Relaxed structures from a DFT study of Cl at the Σ11 (113)[1-10] symmetric tilt grain boundary in fcc Ir

They can include metastable forms and reference structures, such as a clean host or a free molecule. Learned potentials proposed many of the starting structures, and made any amorphous part.

A bicrystal and its third vector (ClIr153), relaxed in r2SCAN:
154
Lattice="9.5158 -4.5086 0.0062 0 9.0173 -0.0123 0.0001 -0.035 25.7816" pbc="T T T"
Ir 7.477 -2.275 0.013
Ir 0.681 2.235 -0.002
Ir 3.399 2.235 -0.002
Ir 6.119 2.234 0.001
Ir 8.839 2.234 -0.005
Ir 2.04 6.745 -0.003
Ir 4.757 6.743 -0.005
Ir 2.04 0.205 1.289
Ir 4.758 0.207 1.291
Ir 7.479 0.206 1.292
Ir 0.68 4.717 1.284
Ir 3.399 4.717 1.29
Ir 6.117 4.715 1.292
Ir 8.837 4.716 1.291
Ir 2.04 2.674 2.338
Ir 4.759 2.674 2.34
Ir 7.476 2.674 2.343
Ir 0.68 7.181 2.332
Ir 3.4 7.181 2.339
Ir 6.12 -1.835 2.355
Ir 8.836 -1.835 2.352
Ir 0.68 0.622 3.553
Ir 3.399 0.622 3.553
Ir 6.116 0.624 3.552
Ir 8.836 0.623 3.555
Ir 2.04 5.132 3.557
Ir 4.759 5.132 3.555
Ir 7.48 5.132 3.552
Ir 4.758 -1.437 4.704
Ir 7.484 -1.435 4.719
Ir 0.682 3.072 4.698
Ir 3.398 3.072 4.692
Ir 6.112 3.073 4.707
Ir 8.837 3.072 4.692
Ir 2.04 7.583 4.689
Ir 8.842 -3.481 5.871
Ir 2.04 1.027 5.863
Ir 4.753 1.028 5.859
Ir 7.476 1.028 5.861
Ir 0.682 5.534 5.856
Ir 3.398 5.534 5.862
Ir 6.119 5.537 5.861
Ir 3.397 -1.026 7.026
Ir 6.115 -1.019 7.02
Ir 8.831 -1.023 7.022
Ir 2.04 3.486 7.03
Ir 4.764 3.486 7.01
Ir 7.48 3.489 7.008
Ir 0.682 7.992 7.007
Ir 7.486 -3.075 8.198
Ir 0.686 1.445 8.188
Ir 3.394 1.445 8.188
Ir 6.109 1.434 8.186
Ir 8.834 1.437 8.18
Ir 2.04 5.941 8.212
Ir 4.762 5.945 8.18
Ir 2.04 -0.622 9.336
Ir 4.762 -0.612 9.328
Ir 7.473 -0.621 9.326
Ir 0.674 3.879 9.32
Ir 3.405 3.879 9.314
Ir 6.122 3.888 9.314
Ir 8.834 3.896 9.315
Ir 7.462 1.835 10.538
Ir 4.732 1.858 10.546
Ir 0.621 6.381 10.473
Ir 3.459 6.381 10.479
Ir 6.133 -2.674 10.55
Ir 8.864 -2.65 10.558
Ir 2.04 1.845 10.552
Ir 0.654 -0.19 11.599
Ir 3.425 -0.19 11.605
Ir 6.127 -0.198 11.605
Ir 8.803 -0.212 11.608
Ir 4.793 4.296 11.596
Ir 7.468 4.311 11.593
Cl 2.041 4.739 12.033
Ir 4.759 -2.267 12.89
Ir 7.472 -2.275 12.906
Ir 0.647 2.174 12.916
Ir 3.433 2.174 12.91
Ir 6.124 2.234 12.894
Ir 8.837 2.241 12.878
Ir 2.04 6.899 12.857
Ir 0.664 -0.27 14.204
Ir 3.417 -0.27 14.21
Ir 6.122 -0.266 14.201
Ir 8.844 -0.277 14.188
Ir 2.04 4.129 14.216
Ir 4.753 4.231 14.176
Ir 7.475 4.243 14.189
Ir 6.117 -2.733 15.24
Ir 2.04 1.743 15.245
Ir 7.479 1.776 15.228
Ir 0.677 6.283 15.231
Ir 3.403 6.283 15.237
Ir 8.828 -2.724 15.265
Ir 4.768 1.785 15.253
Ir 2.04 -0.689 16.459
Ir 4.763 -0.684 16.467
Ir 7.476 -0.681 16.471
Ir 0.677 3.823 16.473
Ir 3.404 3.823 16.467
Ir 6.12 3.828 16.458
Ir 8.833 3.825 16.455
Ir 7.476 -3.139 17.609
Ir 0.68 1.367 17.6
Ir 3.4 1.367 17.6
Ir 6.12 1.37 17.597
Ir 8.839 1.368 17.591
Ir 2.04 5.875 17.588
Ir 4.757 5.877 17.591
Ir 3.4 -1.094 18.773
Ir 6.119 -1.094 18.775
Ir 8.836 -1.094 18.779
Ir 2.04 3.414 18.768
Ir 4.76 3.415 18.767
Ir 7.477 3.415 18.762
Ir 0.68 7.923 18.755
Ir 8.836 -3.55 19.93
Ir 2.04 0.958 19.917
Ir 4.761 0.959 19.918
Ir 7.481 0.959 19.914
Ir 0.682 5.469 19.91
Ir 3.398 5.469 19.916
Ir 6.115 5.468 19.914
Ir 4.76 -1.505 21.097
Ir 7.476 -1.506 21.1
Ir 0.679 3.003 21.093
Ir 3.401 3.003 21.087
Ir 6.12 3.003 21.087
Ir 8.836 3.003 21.084
Ir 2.04 7.512 21.08
Ir 0.679 0.552 22.224
Ir 3.401 0.552 22.224
Ir 6.119 0.554 22.225
Ir 8.836 0.552 22.224
Ir 2.04 5.061 22.222
Ir 4.76 5.061 22.224
Ir 7.477 5.063 22.225
Ir 2.04 2.603 23.44
Ir 4.758 2.604 23.44
Ir 7.477 2.603 23.441
Ir 0.68 7.112 23.432
Ir 3.4 7.112 23.439
Ir 6.119 -1.905 23.453
Ir 8.839 -1.905 23.452
Ir 2.04 0.138 24.488
Ir 4.759 0.135 24.49
Ir 7.479 0.136 24.491
Ir 0.68 4.645 24.483
Ir 3.4 4.645 24.489
Ir 6.118 4.645 24.491
Ir 8.837 4.644 24.49
